Relaxed structures: R-3c NdAlO3(0001) on P42/mnm TiO2(101)

2 cells of NdAlO3(0001) on 2 of TiO2(101), with [2-1-10] along [10-1]; the film is strained by +2.7% and −0.4% in the plane and −0.4% along its normal. The learned potential PET-MAD placed the film on the substrate, for up to three pairs of terminations. DFT then relaxed up to 6 Å on each side of the interface, with the rest of the substrate held and the rest of the film rigid, and the same atoms of each slab alone.

The interface (18 Al, 18 Nd, 118 O and 32 Ti atoms), relaxed in r2SCAN+rVV10:
186
Lattice="0 5.4581 0 -9.175 0 0 0 0 53.76" pbc="T T F"
O -8.214 1.795 7.142
O -3.626 1.795 7.142
O -7.845 4.523 7.143
O -3.257 4.523 7.143
Ti -8.947 0.342 7.947
Ti -4.359 0.342 7.947
Ti -7.109 3.07 7.947
Ti -2.522 3.07 7.947
O -5.978 1.435 8.586
O -1.391 1.435 8.586
O -5.492 4.165 8.588
O -0.904 4.165 8.588
O -8.252 0.213 9.619
O -3.664 0.213 9.619
O -7.805 2.943 9.62
O -3.218 2.943 9.62
Ti -6.774 1.361 10.299
Ti -2.187 1.361 10.299
Ti -4.694 4.089 10.297
Ti -0.107 4.089 10.297
O -5.501 2.569 11.088
O -0.913 2.569 11.088
O -5.969 5.298 11.088
O -1.381 5.298 11.088
O -7.771 1.347 12.057
O -3.183 1.347 12.057
O -8.284 4.076 12.059
O -3.697 4.076 12.059
Ti -4.588 2.554 12.825
Ti 0 2.554 12.825
Ti -6.881 5.283 12.825
Ti -2.294 5.283 12.825
O -5.485 0.998 13.581
O -0.898 0.998 13.581
O -5.983 3.727 13.581
O -1.396 3.727 13.581
O -8.277 2.507 14.555
O -3.689 2.507 14.555
O -7.779 5.237 14.555
O -3.192 5.237 14.555
Ti -4.588 0.952 15.311
Ti 0 0.952 15.311
Ti -6.881 3.681 15.311
Ti -2.294 3.681 15.311
O -5.983 2.125 16.067
O -1.396 2.125 16.067
O -5.485 4.854 16.067
O -0.898 4.854 16.067
O -8.277 0.905 17.04
O -3.689 0.905 17.04
O -7.779 3.634 17.04
O -3.192 3.634 17.04
Ti -6.881 2.078 17.796
Ti -2.294 2.078 17.796
Ti -4.588 4.807 17.796
Ti 0 4.807 17.796
O -5.983 0.522 18.553
O -1.396 0.522 18.553
O -5.485 3.251 18.553
O -0.898 3.251 18.553
O -7.779 2.032 19.526
O -3.192 2.032 19.526
O -8.277 4.761 19.526
O -3.689 4.761 19.526
Ti -6.881 0.476 20.282
Ti -2.294 0.476 20.282
Ti -4.588 3.205 20.282
Ti 0 3.205 20.282
O -5.494 1.626 21.038
O -0.86 1.626 21.01
O -6.021 4.356 21.023
O -1.416 4.356 20.974
O -3.186 0.461 21.983
O -3.799 3.229 21.99
O -7.751 0.43 22.055
O -8.319 3.166 22.111
Ti -2.314 4.244 22.612
Ti -6.835 4.333 22.721
Ti -4.652 1.458 22.755
Ti -0.059 1.62 22.898
O -1.667 2.631 23.301
O -0.851 5.366 23.412
O -5.474 0.06 23.52
O -5.97 2.748 23.545
O -3.101 4.599 24.433
O -3.761 1.702 24.586
O -7.494 4.296 24.638
O -8.54 1.408 24.708
Ti -9.094 5.029 25.03
Ti -2.626 3.074 25.196
O -0.799 3.424 25.282
Ti -6.306 2.95 25.395
Ti -4.297 0.244 25.702
O -4.972 3.966 25.993
O -5.763 1.333 26.419
O -0.287 5.244 26.909
O -3.034 0.42 26.952
O -7.354 3.162 27.041
Nd -0.24 2.086 27.063
O -2.448 3.146 27.072
Al -1.86 4.752 27.974
Al -6.332 1.975 28.074
O -5.4 0.72 29.025
O -1.289 0.798 29.037
O -7.877 1.55 28.961
O -0.682 3.513 29.006
Nd -3.325 2.02 29.075
O -5.711 3.32 29.11
Nd -7.779 4.635 29.051
O -3.164 4.406 29.222
Al -4.777 4.7 30.047
Al -0.22 1.942 30.12
O -8.36 3.176 31.116
O -6.329 4.934 31.145
O -8.84 0.474 31.189
O -3.861 0.535 31.168
Nd -6.257 1.918 31.228
O -1.726 2.248 31.177
Nd -1.765 4.696 31.183
O -4.237 3.255 31.265
Al -7.835 4.675 32.238
Al -3.243 1.974 32.259
O -7.189 0.687 33.331
O -2.349 0.661 33.312
O -4.748 1.738 33.326
Nd -0.176 1.965 33.322
O -6.936 3.39 33.312
O -2.602 3.416 33.331
O -0.161 4.467 33.326
Nd -4.764 4.694 33.322
Al -6.293 1.946 34.392
Al -1.706 4.675 34.392
O -5.65 0.501 35.469
O -0.81 0.476 35.453
Nd -3.24 1.93 35.461
O -7.837 2.155 35.458
O -5.397 3.205 35.453
O -1.063 3.231 35.469
Nd -7.828 4.659 35.461
O -3.25 4.884 35.458
Al -0.177 1.947 36.529
Al -4.765 4.676 36.529
O -8.465 0.661 37.586
O -4.131 0.687 37.605
O -1.69 1.738 37.6
Nd -6.293 1.965 37.596
O -8.719 3.416 37.605
O -3.878 3.39 37.586
O -6.277 4.467 37.6
Nd -1.705 4.694 37.596
Al -3.235 1.946 38.666
Al -7.823 4.675 38.666
O -6.926 0.476 39.727
O -2.592 0.501 39.743
Nd -0.182 1.93 39.735
O -4.779 2.155 39.732
O -7.179 3.231 39.743
O -2.339 3.205 39.727
Nd -4.769 4.659 39.735
O -0.192 4.884 39.732
Al -6.285 1.965 40.831
Al -1.702 4.671 40.834
O -1.027 0.643 41.943
O -5.354 0.721 41.908
Nd -3.169 1.943 41.908
O -0.801 3.374 41.936
O -5.718 3.455 41.873
O -3.227 4.513 41.862
Nd -7.852 4.696 41.855
O -7.802 1.758 41.966
Al -4.732 4.701 42.94
Al -0.165 1.927 43.145
O -4.203 3.189 43.892
Nd -6.229 1.948 44.023
O -6.226 4.913 44.045
O -3.777 0.436 44.08
O -1.754 2.065 44.108
O -8.383 3.242 44.126
Nd -1.714 4.665 44.09
O -8.694 0.47 44.215
Al -7.741 4.651 44.981
Al -3.272 2.245 45.117
O -2.729 3.762 45.976
O -4.668 1.714 46.116
Nd -4.806 4.858 46.251
O -7.024 4.542 46.516

The strained slab of R-3c NdAlO3(0001) alone (18 Al, 18 Nd and 54 O atoms), relaxed in r2SCAN+rVV10:
90
Lattice="0 5.4581 0 -9.175 0 0 0 0 33.6" pbc="T T F"
O -7.178 2.316 6.92
Nd -0.165 1.788 7.207
O -0.228 4.964 7.329
O -2.198 2.904 7.422
Al -1.657 4.412 8.276
Al -6.402 2.032 8.397
O -5.353 0.798 9.136
O -1.25 0.767 9.318
O -7.89 1.624 9.341
Nd -3.237 2.03 9.318
O -5.816 3.446 9.302
O -3.185 4.502 9.311
Nd -7.902 4.692 9.366
O -0.697 3.471 9.486
Al -4.789 4.747 10.225
Al -0.218 1.939 10.428
O -3.878 0.534 11.41
O -4.204 3.268 11.435
Nd -1.794 4.714 11.445
O -6.321 4.99 11.387
O -8.845 0.441 11.454
Nd -6.262 1.965 11.5
O -1.72 2.219 11.494
O -8.348 3.156 11.473
Al -3.245 1.99 12.516
Al -7.839 4.697 12.512
O -7.196 0.725 13.598
O -2.355 0.699 13.579
O -4.755 1.775 13.593
Nd -0.183 2.002 13.589
O -6.943 3.428 13.579
O -2.608 3.454 13.598
O -0.167 4.504 13.593
Nd -4.77 4.731 13.589
Al -6.3 1.984 14.658
Al -1.713 4.713 14.658
O -5.657 0.539 15.736
O -0.816 0.514 15.72
Nd -3.247 1.967 15.728
O -7.844 2.193 15.724
O -5.404 3.243 15.72
O -1.069 3.268 15.736
Nd -7.834 4.696 15.728
O -3.256 4.922 15.724
Al -0.184 1.984 16.796
Al -4.771 4.713 16.796
O -8.472 0.699 17.853
O -4.138 0.725 17.872
O -1.697 1.775 17.867
Nd -6.3 2.002 17.863
O -3.884 3.428 17.853
O -8.725 3.454 17.872
O -6.284 4.504 17.867
Nd -1.712 4.731 17.863
Al -3.242 1.984 18.933
Al -7.829 4.713 18.933
O -6.933 0.514 19.994
O -2.598 0.539 20.01
Nd -0.189 1.967 20.002
O -4.786 2.193 19.999
O -2.345 3.243 19.994
O -7.186 3.268 20.01
Nd -4.776 4.696 20.002
O -0.198 4.922 19.999
Al -6.292 2.002 21.098
Al -1.709 4.709 21.101
O -5.724 3.492 22.14
O -3.234 4.55 22.129
Nd -7.859 4.734 22.122
O -1.034 0.68 22.21
O -5.361 0.759 22.175
O -7.809 1.795 22.233
Nd -3.176 1.98 22.175
O -0.808 3.412 22.203
Al -4.739 4.738 23.207
Al -0.171 1.965 23.412
O -4.21 3.227 24.159
O -3.784 0.473 24.347
Nd -6.236 1.986 24.29
O -6.233 4.951 24.312
O -1.761 2.103 24.375
O -8.39 3.279 24.393
Nd -1.72 4.703 24.357
O -8.701 0.508 24.482
Al -7.748 4.689 25.248
Al -3.278 2.283 25.384
O -2.736 3.8 26.243
O -4.675 1.752 26.383
Nd -4.812 4.896 26.518
O -7.03 4.58 26.783
